Relaxed structures from a DFT study of amorphous Ta30Ti45N25; melt-quenched

They can include metastable forms, forms that only their symmetry keeps from distorting, and reference structures, such as a clean host or a free molecule. Many lattices were held, and may come from another functional. Learned potentials proposed many of the starting structures, and made any amorphous part.

A cell of the glass (35 N, 42 Ta and 63 Ti atoms), relaxed in PBEsol with its volume free:
140
Lattice="12.4942 0 0 0 12.4942 0 0 0 12.4942" pbc="T T T"
N 7.103 4.986 0.009
Ti 10.726 3.64 0.089
Ti 12.095 8.837 0.17
Ti 2.895 9.477 0.436
Ta 8.977 5.814 0.514
Ta 7.503 2.94 0.71
Ta 3.663 2.475 0.786
Ti 4.99 7.594 0.753
N 7.813 0.836 1.24
N 3.026 7.372 1.212
N 12.147 10.544 1.154
Ti 0.509 2.033 1.292
N 10.823 5.244 1.298
Ta 5.685 0.493 1.405
Ti 9.928 1.349 1.482
N 1.887 3.598 1.48
Ti 8.223 11.283 1.698
Ti 3.176 5.26 1.819
Ti 2.819 12.173 1.758
Ti 6.685 5.695 1.877
Ti 1.129 7.338 1.891
Ti 8.078 8.38 1.857
Ti 5.322 10.282 1.883
N 11.283 2.874 2.012
N 10.154 11.879 1.98
Ti 0.134 4.615 2.203
Ti 10.899 6.939 2.251
N 3.243 10.165 2.302
Ti 12.182 12.231 2.311
Ta 10.693 9.85 2.431
Ta 5.323 3.231 2.613
Ta 1.108 9.948 2.698
N 0.998 1.08 2.946
Ti 9.821 4.065 2.898
N 7.255 9.999 2.924
Ti 3.515 8.162 3.011
Ti 7.599 1.497 3.116
Ta 2.374 2.594 3.263
N 9.861 8.27 3.339
N 0.044 6.369 3.351
Ti 11.789 2.248 3.859
Ti 4.455 0.711 3.966
Ta 4.97 6.133 3.998
Ta 8.669 6.711 3.958
Ti 6.399 8.557 3.952
Ti 9.837 12.301 3.998
Ti 7.14 4.213 4.227
Ti 1.926 6.015 4.168
Ta 3.613 10.615 4.294
Ti 6.798 11.477 4.294
Ti 1.534 12.49 4.488
Ti 11.73 7.917 4.619
Ti 9.071 9.76 4.666
N 8.082 0.581 4.832
Ti 11.76 5.202 4.843
N 10.575 3.587 4.918
N 3.411 7.153 4.978
Ti 12.027 10.472 5.132
Ta 4.281 3.471 5.219
N 7.96 8.231 5.338
Ta 1.87 8.617 5.277
Ti 9.231 2.228 5.361
Ta 1.465 3.653 5.489
N 5.696 5.002 5.532
N 3.304 12.126 5.582
Ta 6.41 1.599 5.66
N 10.206 11.358 5.698
Ti 4.604 8.591 5.885
Ta 9.288 4.954 5.962
Ta 6.83 6.695 6.133
Ti 11.785 0.165 6.502
Ta 2.911 1.39 6.471
Ta 5.157 11.772 6.644
Ti 8.504 12.318 6.646
Ti 4.119 5.882 6.698
Ti 11.608 2.988 6.836
Ta 9.52 7.772 6.804
Ta 7.209 9.597 6.819
N 9.952 1.584 7.046
Ta 6.786 3.975 6.989
Ta 1.293 6.26 6.956
Ti 1.896 11.165 7.044
N 1.106 2.385 7.075
N 12.359 10.743 7.238
Ti 10.258 10.32 7.424
N 6.584 0.569 7.518
Ti 0.195 8.754 7.628
Ta 11.107 5.734 7.835
N 6.023 5.786 7.881
Ti 5.01 2.121 8.023
Ti 2.167 4.008 7.988
Ti 3.026 8.783 8.045
Ti 9.438 3.45 8.443
Ti 8.023 5.927 8.528
Ti 5.627 7.625 8.456
N 1.664 7.482 8.633
Ta 10.664 0.885 8.786
Ta 1.136 1.265 8.794
N 9.669 7.153 8.789
Ti 5.115 10.144 8.893
Ti 7.501 1.675 9.014
Ti 6.582 11.79 9.144
Ta 3.818 0.251 9.157
Ta 8.084 8.615 9.308
Ta 12.196 11.149 9.336
Ta 5.515 4.437 9.354
Ti 3.264 6.31 9.421
Ta 0.544 6.005 9.694
Ta 10.928 8.566 9.807
Ta 11.897 3.473 9.909
Ta 9.16 11.055 10.003
Ta 2.398 10.955 10.115
Ta 3.092 3.345 10.204
Ta 9.969 5.821 10.416
Ta 1.345 8.547 10.418
N 9.881 3.734 10.535
N 1.17 2.366 10.604
N 10.681 12.336 10.63
Ti 7.816 4.068 10.839
Ti 4.293 8.593 10.755
Ti 9.543 1.789 10.989
Ta 5.412 1.962 10.994
N 7.537 2.058 11.118
N 4.66 6.666 11.307
Ti 6.81 6.756 11.329
Ta 12.165 1.111 11.409
Ti 2.477 0.968 11.528
Ta 6.854 9.815 11.646
Ti 7.549 0.17 11.85
Ti 4.699 11.573 11.757
Ti 2.632 6.602 11.947
Ti 1.284 3.958 12.07
Ti 5.039 4.777 12.085
Ti 9.351 8.731 12.086
N 8.633 10.825 12.069
Ta 11.959 6.179 12.21
N 2.754 11.513 12.205
Ti 0.825 11.343 12.345
N 4.908 9.547 12.491
Ti 10.537 11.429 12.463

A cell of the glass (35 N, 42 Ta and 63 Ti atoms), relaxed in PBEsol with its volume free:
140
Lattice="12.4959 0 0 0 12.4959 0 0 0 12.4959" pbc="T T T"
Ti 1.458 1.279 0.075
Ta 6.482 3.92 0.101
Ti 3.276 8.178 0.092
Ti 5.939 11.867 0.317
N 12.022 0.722 0.481
N 7.108 10.203 0.504
Ta 3.691 2.914 0.598
Ti 5.89 6.921 0.719
Ti 10.134 0.207 0.98
N 4.027 6.527 1.245
Ta 10.712 9.967 1.162
Ta 9.352 3.238 1.285
Ti 8.378 5.943 1.259
Ti 8.069 8.643 1.455
Ta 5.343 9.665 1.617
Ta 12.05 4.764 1.812
Ti 2.374 5.605 1.752
N 0.591 9.811 1.794
N 4.22 11.402 1.77
Ti 0.424 11.83 1.794
Ta 5.614 1.99 2.002
Ta 10.572 7.348 1.961
Ta 11.898 1.953 2.188
Ta 0.75 7.704 2.208
Ti 8.093 10.978 2.186
N 1.333 1.162 2.252
Ti 4.886 4.935 2.345
Ti 3.208 0.535 2.442
Ta 7.881 0.974 2.378
Ti 1.834 3.131 2.644
Ti 2.585 10.169 2.609
N 10.756 3.468 2.996
Ta 4.116 7.753 3.003
Ti 7.321 3.755 3.224
N 11.828 6.252 3.301
Ti 5.54 11.855 3.379
Ti 6.917 6.694 3.537
Ti 9.855 5.209 3.626
Ta 10.707 11.9 3.587
N 2.826 4.528 3.702
Ta 12.185 9.704 3.682
N 4.785 1.141 3.796
Ta 9.386 8.974 3.997
Ta 9.636 1.944 4.055
Ti 1.019 5.515 4.149
Ti 6.616 9.651 4.135
Ti 4.275 3.029 4.223
Ti 1.061 1.042 4.312
N 7.915 5.175 4.497
Ta 1.863 8.205 4.808
N 7.608 8.084 4.858
Ta 6.598 1.59 4.973
Ti 3.723 5.822 4.981
Ti 11.503 7.34 5.008
Ta 8.38 11.814 4.971
Ti 11.822 3.315 5.059
N 3.895 7.857 5.169
Ti 4.088 9.951 5.343
Ti 1.332 11.118 5.401
Ta 3.744 0.35 5.461
Ti 2.17 3.429 5.539
Ti 8.929 3.845 5.7
Ti 6.24 4.577 5.718
Ta 8.554 6.578 5.869
Ti 5.727 7.615 5.908
N 0.603 2.043 6.046
N 4.203 4.05 6.048
N 0.462 4.69 5.955
Ta 10.776 10.299 6.029
Ta 11.332 0.606 6.08
N 10.247 2.398 6.061
N 5.881 9.696 6.131
N 2.244 9.581 6.365
Ta 7.917 9.382 6.563
Ta 6.126 11.78 6.764
Ti 1.206 6.264 6.886
Ti 8.686 1.34 6.951
N 11.94 7.261 7.146
Ti 1.607 0.764 7.226
Ti 11.151 5.344 7.21
Ti 3.301 7.951 7.254
Ti 0.485 9.025 7.27
Ta 4.131 2.415 7.352
Ti 1.014 3.476 7.745
Ta 4.289 5.371 7.693
Ti 10.162 8.041 7.679
N 9.135 6.141 7.771
Ta 3.041 10.773 7.845
N 5.198 7.269 7.856
N 10.432 0.567 7.998
Ti 9.071 11.402 7.991
Ti 10.621 2.658 8.106
Ta 8.037 4.258 8.09
Ti 5.596 9.325 8.177
Ta 12.069 11.684 8.228
Ti 7.108 6.855 8.3
N 7.257 10.523 8.302
N 0.443 5.331 8.547
N 2.396 1.97 8.619
Ta 6.695 1.701 8.84
N 8.711 2.348 8.762
N 3.709 9.041 8.968
Ti 12.142 7.097 9.326
Ti 3.65 0.393 9.52
Ti 8.307 9.14 9.472
Ti 2.146 5.658 9.584
Ti 9.728 6.041 9.612
Ta 5.745 4.246 9.72
N 10.236 8.064 9.695
Ta 9.691 0.662 9.944
Ta 0.653 1.535 9.857
Ta 11.988 4.185 9.942
Ti 4.595 7.329 9.89
Ti 2.021 8.551 9.944
Ti 11.224 9.819 9.931
Ti 6.6 11.685 9.888
Ta 3.105 3.161 10.143
Ti 1.496 11.301 10.174
Ti 4.242 10.213 10.515
Ta 8.769 3.356 10.666
Ti 7.563 5.985 11.044
N 2.805 6.973 10.999
N 4.783 12.078 11.118
Ti 5.305 1.589 11.212
N 4.746 3.613 11.432
N 2.479 9.906 11.436
Ti 6.602 8.873 11.508
Ti 11.86 11.942 11.493
Ta 9.679 7.978 11.724
Ta 8.732 10.817 11.784
Ti 11.206 2.264 11.855
Ti 3.87 5.465 11.92
Ta 0.839 6.611 12.015
Ta 7.867 1.136 12.053
Ti 10.503 5.25 12.077
Ta 1.202 3.927 12.186
N 8.518 4.588 12.333
Ti 0.737 9.497 12.333
N 7.729 7.42 12.405
Ti 3.175 11.572 12.488

A cell of the glass (35 N, 42 Ta and 63 Ti atoms), relaxed in PBEsol with its volume free:
140
Lattice="12.5106 0 0 0 12.5106 0 0 0 12.5106" pbc="T T T"
Ti 3.006 10.343 0.102
Ti 6.335 12.048 0.059
Ti 2.431 4.868 0.181
Ta 4.99 5.258 0.226
Ti 10.851 1.352 0.338
Ta 3.585 7.637 0.343
Ta 5.109 2.342 0.437
Ti 9.318 6.185 0.479
Ti 0.959 12.385 0.458
Ti 12.367 6.924 0.732
N 0.28 1.743 0.907
N 10.865 5.029 0.897
N 8.573 8.104 0.881
Ti 10.409 8.887 0.926
Ti 8.07 1.224 1.111
Ta 6.543 7.499 1.081
Ta 12.485 3.818 1.212
Ti 2.233 2.109 1.382
N 5.906 3.892 1.544
N 6.075 0.924 1.649
N 12.294 8.944 1.623
Ta 7.786 9.983 1.587
Ta 4.065 0.092 1.747
Ti 9.628 3.496 1.888
N 1.938 4.01 1.986
N 9.853 1.335 2.156
Ta 4.87 9.6 2.201
Ta 12.454 10.96 2.388
Ti 9.733 11.815 2.45
Ta 1.625 8.549 2.506
Ti 3.903 4.1 2.589
Ta 6.822 5.353 2.657
Ti 1.518 5.849 2.696
Ti 11.776 1.472 2.821
Ti 11.252 5.796 2.818
Ti 9.053 7.412 2.763
Ti 6.45 2.552 2.951
Ta 4.295 6.847 3.058
Ta 6.53 12.146 3.252
N 6.665 10.072 3.398
Ta 2.779 10.854 3.356
Ti 11.119 9.175 3.632
Ti 1.325 3.377 3.844
Ti 6.77 8.09 3.811
Ta 1.392 0.427 3.987
Ti 3.755 1.556 4.006
Ti 9.064 1.67 4.006
N 2.301 7.167 4.025
N 10.783 7.28 4.004
N 8.065 6.381 4.094
Ti 11.212 3.615 4.348
N 0.42 5.2 4.426
N 3.19 3.544 4.495
Ti 8.593 4.387 4.538
Ti 8.557 10.09 4.519
N 10.918 1.75 4.922
Ti 5.311 10.237 4.94
Ti 0.144 7.242 4.974
Ti 4.999 4.049 5.086
Ta 11.041 12.116 5.065
Ta 0.749 10.183 5.241
Ti 2.518 5.452 5.251
Ta 2.956 8.606 5.281
N 6.036 12.04 5.292
Ti 9.403 7.413 5.462
Ta 6.736 6.054 5.618
Ti 5.912 1.444 5.659
Ti 8.105 12.459 5.697
N 0.613 12.281 5.816
N 7.875 1.952 6.064
N 9.522 11.146 6.125
Ti 2.662 12.344 6.318
Ti 0.01 1.711 6.35
Ta 2.645 2.631 6.354
Ti 0.034 4.65 6.406
Ti 6.792 8.555 6.541
Ta 10.884 9.654 6.632
Ti 9.788 2.454 6.748
N 5.326 5.202 6.808
N 4.906 9.398 6.856
Ti 6.934 3.548 6.99
N 1.989 4.598 7.038
N 7.948 6.966 7.035
Ta 9.191 5.325 7.281
Ti 4.323 7.324 7.296
Ti 5.81 11.442 7.277
N 11.839 3.203 7.616
Ta 11.503 7.168 7.646
Ti 8.336 10.391 7.568
Ti 3.255 10.185 7.762
Ta 0.155 11.652 7.761
Ti 3.954 4.392 7.918
Ti 10.031 12.331 7.907
Ti 7.577 1.059 8.086
Ta 1.685 6.331 8.149
Ta 4.643 1.446 8.268
Ta 6.475 6.107 8.409
N 2.994 2.65 8.521
Ti 8.827 8.013 8.516
Ti 0.725 8.992 8.476
N 9.451 1.62 8.665
Ti 1.19 3.538 8.686
Ti 5.962 9.149 8.929
N 6.051 0.046 8.991
Ti 11.216 4.795 8.957
N 10.065 6.483 8.96
Ti 1.949 0.951 9.055
Ti 11.337 2.09 9.195
Ta 8.488 3.432 9.243
N 4.952 7.353 9.246
N 0.24 7.074 9.487
Ta 10.56 10.167 9.521
Ta 4.537 11.393 9.936
Ta 7.47 11.312 9.997
Ta 3.545 8.717 10.064
Ti 5.918 4.033 10.201
Ta 3.65 5.892 10.168
N 12.228 3.61 10.262
Ta 1.659 10.905 10.268
Ta 8.737 5.784 10.377
Ti 3.426 3.093 10.519
Ti 11.911 12.399 10.501
Ta 6.253 1.429 10.621
Ti 11.093 7.582 10.58
Ta 9.037 1.162 10.769
Ti 0.68 5.262 10.765
N 1.321 0.369 10.966
Ta 6.18 6.995 10.957
Ti 1.413 7.713 11.003
Ti 0.717 2.286 11.378
Ti 8.474 8.702 11.446
N 10.452 9.406 11.495
Ta 3.323 0.554 11.619
Ti 10.532 3.906 11.594
Ta 5.706 9.578 11.883
N 7.654 10.513 11.98
Ta 12.493 9.782 12.1
Ti 9.603 11.264 12.092
N 9.197 2.565 12.442
Ta 7.592 3.918 12.408
